Relaxed structures from a DFT study of interstitial Si in SiC (P63mc); 4H polytype

They can include metastable forms, forms that only their symmetry keeps from distorting, and reference structures, such as a clean host or a free molecule. Many lattices were held, and may come from another functional. Learned potentials proposed many of the starting structures, and made any amorphous part.

A supercell with the defect (48 C and 49 Si atoms, charge +2), relaxed in r2SCAN:
97
Lattice="9.2337 5.3311 0 -9.2337 5.3311 0 0 5.3311 10.0772" pbc="T T T"
Si 1.537 2.666 0.002
Si 4.612 2.665 0.002
Si -9.231 5.332 0.004
Si 3.074 5.333 0.004
Si -1.535 7.996 0.002
Si 1.541 7.998 0.001
C -1.486 2.636 1.834
C -3.08 5.386 1.841
C 4.564 7.969 1.839
C 1.545 2.665 1.893
C -6.176 5.341 1.872
C 0.018 5.342 1.876
C 3.071 5.323 1.894
C 6.154 5.308 1.875
C -4.622 8.004 1.893
C -1.536 8.005 1.892
C 1.529 7.995 1.893
C 0.003 10.654 1.894
Si -1.523 4.448 2.39
Si -4.635 4.451 2.391
Si 6.157 7.093 2.389
Si 0.022 1.763 2.495
Si 1.539 4.433 2.513
Si 4.609 4.444 2.512
Si -6.151 7.112 2.511
Si -3.079 7.134 2.494
Si -0.005 7.112 2.512
Si 3.054 7.095 2.495
Si -1.532 9.775 2.513
Si 1.537 9.764 2.511
Si 6.156 8.884 3.839
C -1.555 4.429 4.436
C 1.523 4.426 4.41
C -6.136 7.098 4.411
C -0.019 7.099 4.412
C 3.036 7.082 4.404
C 6.159 7.127 4.435
C -3.077 7.156 4.405
C -4.621 9.794 4.412
C -1.534 9.793 4.412
C 1.557 9.759 4.411
C 4.632 9.762 4.433
C 0.043 12.413 4.405
Si 3.058 5.312 5.043
Si -7.67 7.99 5.046
Si -4.626 8.022 5.045
Si -1.531 8.021 5.046
Si 1.514 7.99 5.046
Si 0.019 10.643 5.045
Si 0.027 5.345 5.067
Si -3.078 10.632 5.067
Si 3.052 10.675 5.066
Si -3.077 5.502 5.165
Si 4.466 7.911 5.166
Si 7.846 7.911 5.167
C -0.003 5.329 6.936
C -4.62 8 6.927
C -1.538 8.001 6.927
C 1.536 7.996 6.926
C -6.164 10.662 6.923
C -3.079 10.667 6.938
C 0.005 10.662 6.924
C 3.078 10.66 6.935
C 1.54 13.327 6.926
C 4.602 7.991 6.975
C 6.154 10.674 6.973
C -1.526 13.322 6.976
Si -1.523 6.234 7.58
Si 1.537 6.225 7.565
Si -6.162 8.889 7.559
Si -3.08 8.883 7.563
Si 0.003 8.889 7.559
Si 3.052 8.893 7.588
Si 6.154 8.883 7.578
Si -4.63 11.531 7.579
Si -1.53 11.531 7.58
Si 1.537 11.556 7.565
Si 4.598 11.565 7.58
Si 0.022 14.224 7.589
C -6.165 8.893 9.442
C 0.008 8.893 9.442
C -1.538 6.213 9.452
C 1.531 6.226 9.452
C -3.079 8.886 9.451
C 3.073 8.889 9.465
C 6.154 8.879 9.453
C 4.613 11.545 9.452
C -4.628 11.553 9.451
C -1.53 11.553 9.452
C 1.544 11.558 9.451
C 0.003 14.22 9.465
Si -4.634 7.992 10.041
Si -1.522 7.992 10.04
Si -3.079 10.677 10.041
Si -6.169 10.667 10.059
Si 0.012 10.667 10.06
Si 6.155 10.655 10.061

A supercell with the defect (48 C and 49 Si atoms, charge +2), relaxed in HSE06:
97
Lattice="9.2337 5.3311 0 -9.2337 5.3311 0 0 5.3311 10.0772" pbc="T T T"
Si 1.537 2.667 0.001
Si 4.612 2.666 0.001
Si -9.231 5.332 0.004
Si 3.074 5.333 0.004
Si -1.535 7.997 0.001
Si 1.541 7.998 0.001
C -1.489 2.637 1.839
C -3.08 5.383 1.846
C 4.567 7.97 1.843
C 1.544 2.665 1.893
C -6.178 5.342 1.871
C 0.02 5.344 1.875
C 3.071 5.323 1.894
C 6.154 5.305 1.874
C -4.622 8.004 1.893
C -1.535 8.004 1.892
C 1.53 7.996 1.893
C 0.003 10.655 1.894
Si -4.639 4.453 2.392
Si -1.519 4.45 2.391
Si 6.157 7.087 2.39
Si 0.022 1.763 2.496
Si 1.54 4.433 2.512
Si 4.609 4.443 2.512
Si -6.152 7.112 2.51
Si -3.079 7.134 2.495
Si -0.004 7.113 2.512
Si 3.055 7.095 2.495
Si -1.532 9.774 2.512
Si 1.537 9.765 2.511
Si 6.156 8.884 3.838
C -1.555 4.429 4.434
C 1.523 4.426 4.41
C -6.135 7.098 4.411
C -0.02 7.099 4.412
C 3.035 7.081 4.404
C 6.158 7.127 4.433
C -3.077 7.158 4.405
C -4.621 9.794 4.412
C -1.534 9.793 4.412
C 1.557 9.758 4.411
C 4.633 9.761 4.431
C 0.044 12.412 4.405
Si 3.057 5.311 5.043
Si -7.67 7.989 5.045
Si -4.626 8.022 5.045
Si -1.531 8.022 5.045
Si 1.514 7.99 5.045
Si 0.02 10.643 5.044
Si 0.025 5.344 5.066
Si -3.078 10.634 5.067
Si 3.054 10.674 5.065
Si -3.077 5.503 5.164
Si 4.465 7.911 5.165
Si 7.847 7.91 5.165
C -0.003 5.329 6.936
C -4.62 8 6.927
C -1.539 8.001 6.928
C 1.536 7.996 6.926
C -6.164 10.662 6.923
C -3.079 10.667 6.938
C 0.005 10.662 6.924
C 3.079 10.659 6.934
C 1.54 13.327 6.926
C 4.602 7.991 6.975
C 6.154 10.674 6.973
C -1.526 13.322 6.975
Si -1.523 6.234 7.58
Si 1.537 6.225 7.565
Si -6.161 8.889 7.559
Si -3.08 8.883 7.564
Si 0.002 8.889 7.559
Si 3.052 8.893 7.588
Si 6.154 8.883 7.577
Si -4.63 11.531 7.579
Si -1.53 11.531 7.58
Si 1.538 11.556 7.565
Si 4.598 11.565 7.58
Si 0.022 14.224 7.588
C -6.165 8.893 9.443
C 0.007 8.894 9.443
C -1.538 6.214 9.453
C 1.531 6.226 9.451
C -3.079 8.886 9.453
C 3.073 8.889 9.465
C 6.154 8.879 9.452
C 4.613 11.545 9.453
C -4.628 11.553 9.452
C -1.53 11.553 9.453
C 1.545 11.558 9.45
C 0.003 14.22 9.465
Si -4.634 7.992 10.043
Si -1.522 7.992 10.042
Si -3.079 10.676 10.042
Si -6.17 10.668 10.058
Si 0.013 10.667 10.059
Si 6.155 10.654 10.059

A supercell with the defect (48 C and 49 Si atoms, charge +2), relaxed in PBEsol:
97
Lattice="9.2337 5.3311 0 -9.2337 5.3311 0 0 5.3311 10.0772" pbc="T T T"
Si 1.536 2.667 0.002
Si 4.612 2.664 0.002
Si -9.232 5.333 0.004
Si 3.075 5.333 0.005
Si -1.536 7.996 0.002
Si 1.542 7.999 0.002
C -1.493 2.639 1.846
C 1.542 2.667 1.893
C -6.189 5.348 1.866
C 3.073 5.323 1.894
C 6.152 5.292 1.872
C -3.08 5.377 1.854
C 0.031 5.351 1.872
C -4.624 8.001 1.893
C -1.535 8.002 1.893
C 1.531 7.998 1.893
C 4.571 7.973 1.852
C 0 10.655 1.895
Si -4.657 4.463 2.391
Si -1.502 4.459 2.389
Si 6.158 7.068 2.388
Si 0.021 1.764 2.498
Si 1.543 4.434 2.514
Si 4.607 4.438 2.514
Si -6.154 7.115 2.511
Si -3.079 7.133 2.497
Si -0.002 7.117 2.513
Si 3.055 7.095 2.497
Si -1.531 9.77 2.514
Si 1.533 9.765 2.512
Si 6.157 8.885 3.808
C -1.553 4.429 4.428
C 1.523 4.425 4.41
C -6.134 7.098 4.41
C -0.02 7.099 4.412
C 3.033 7.079 4.402
C 6.159 7.125 4.427
C -3.077 7.16 4.403
C -4.622 9.794 4.412
C -1.534 9.794 4.412
C 1.558 9.758 4.41
C 4.63 9.762 4.426
C 0.047 12.41 4.403
Si 3.056 5.311 5.044
Si -7.669 7.989 5.046
Si -4.625 8.023 5.046
Si -1.531 8.023 5.047
Si 1.514 7.99 5.046
Si 0.02 10.643 5.045
Si 0.025 5.344 5.067
Si -3.078 10.634 5.067
Si 3.055 10.674 5.065
Si -3.077 5.5 5.16
Si 4.468 7.912 5.162
Si 7.845 7.911 5.162
C -0.004 5.329 6.937
C -4.619 8.001 6.928
C -1.539 8.001 6.929
C 1.535 7.996 6.926
C -6.164 10.662 6.924
C -3.079 10.668 6.939
C 0.005 10.662 6.925
C 3.08 10.659 6.935
C 1.54 13.327 6.926
C 4.602 7.991 6.976
C 6.154 10.672 6.974
C -1.527 13.322 6.977
Si -1.524 6.234 7.58
Si 1.536 6.225 7.564
Si -6.161 8.889 7.56
Si -3.08 8.884 7.565
Si 0.002 8.889 7.56
Si 3.052 8.893 7.588
Si 6.154 8.882 7.576
Si -4.63 11.531 7.579
Si -1.53 11.531 7.58
Si 1.538 11.556 7.564
Si 4.598 11.566 7.58
Si 0.022 14.224 7.588
C -6.164 8.894 9.445
C 0.007 8.894 9.445
C 1.547 11.56 9.449
C -1.539 6.214 9.455
C 1.529 6.227 9.45
C -3.079 8.886 9.455
C 3.073 8.889 9.466
C 6.154 8.877 9.452
C 4.615 11.546 9.455
C -4.628 11.552 9.454
C -1.53 11.552 9.455
C 0.002 14.22 9.466
Si -4.632 7.993 10.047
Si -1.524 7.993 10.045
Si -3.079 10.675 10.046
Si -6.172 10.669 10.055
Si 0.015 10.669 10.056
Si 6.155 10.651 10.057

A supercell with the defect (48 C and 49 Si atoms, charge +2), relaxed in RPBE:
97
Lattice="9.2337 5.3311 0 -9.2337 5.3311 0 0 5.3311 10.0772" pbc="T T T"
Si 1.536 2.667 0.002
Si 4.612 2.665 0.002
Si -9.232 5.332 0.004
Si 3.075 5.333 0.005
Si -1.535 7.996 0.002
Si 1.542 7.999 0.001
C -1.49 2.638 1.842
C -3.08 5.381 1.85
C 4.568 7.971 1.848
C 1.543 2.667 1.893
C -6.186 5.346 1.868
C 0.027 5.349 1.874
C 3.073 5.322 1.894
C 6.153 5.296 1.873
C -4.623 8.002 1.893
C -1.535 8.003 1.893
C 1.53 7.997 1.893
C 0.001 10.654 1.895
Si -4.651 4.46 2.391
Si -1.508 4.456 2.389
Si 6.158 7.075 2.388
Si 0.022 1.763 2.497
Si 1.542 4.434 2.514
Si 4.607 4.44 2.514
Si -6.153 7.114 2.511
Si -3.079 7.134 2.496
Si -0.003 7.116 2.513
Si 3.054 7.095 2.496
Si -1.531 9.772 2.514
Si 1.534 9.765 2.512
Si 6.156 8.884 3.815
C -1.55 4.431 4.431
C 1.523 4.425 4.409
C -6.135 7.098 4.41
C -0.02 7.099 4.411
C 3.033 7.08 4.402
C 6.159 7.122 4.43
C -3.077 7.159 4.403
C -4.622 9.794 4.412
C -1.534 9.793 4.412
C 1.557 9.758 4.41
C 4.628 9.764 4.428
C 0.046 12.411 4.403
Si 3.057 5.311 5.044
Si -7.67 7.989 5.046
Si -4.625 8.022 5.045
Si -1.531 8.022 5.046
Si 1.514 7.99 5.045
Si 0.02 10.643 5.045
Si 0.026 5.345 5.067
Si -3.078 10.633 5.068
Si 3.053 10.675 5.065
Si -3.077 5.501 5.162
Si 4.468 7.912 5.163
Si 7.845 7.911 5.163
C -0.004 5.329 6.937
C -4.619 8.001 6.928
C -1.539 8.001 6.929
C 1.536 7.996 6.926
C -6.164 10.662 6.924
C -3.079 10.667 6.94
C 0.005 10.662 6.924
C 3.079 10.659 6.935
C 1.54 13.327 6.926
C 4.603 7.992 6.977
C 6.154 10.672 6.975
C -1.527 13.322 6.978
Si -1.524 6.234 7.58
Si 1.537 6.225 7.565
Si -6.161 8.889 7.559
Si -3.08 8.884 7.565
Si 0.002 8.889 7.56
Si 3.052 8.893 7.588
Si 6.154 8.883 7.577
Si -4.63 11.531 7.579
Si -1.53 11.531 7.58
Si 1.538 11.556 7.565
Si 4.598 11.566 7.58
Si 0.022 14.224 7.589
C -6.164 8.894 9.444
C 0.007 8.894 9.444
C 1.546 11.559 9.45
C -1.539 6.213 9.454
C 1.53 6.227 9.451
C -3.079 8.886 9.454
C 3.073 8.889 9.466
C 6.154 8.877 9.453
C 4.614 11.545 9.454
C -4.628 11.553 9.453
C -1.53 11.552 9.454
C 0.002 14.22 9.466
Si -4.633 7.992 10.044
Si -1.523 7.992 10.043
Si -3.079 10.675 10.044
Si -6.171 10.669 10.057
Si 0.014 10.668 10.058
Si 6.155 10.652 10.058
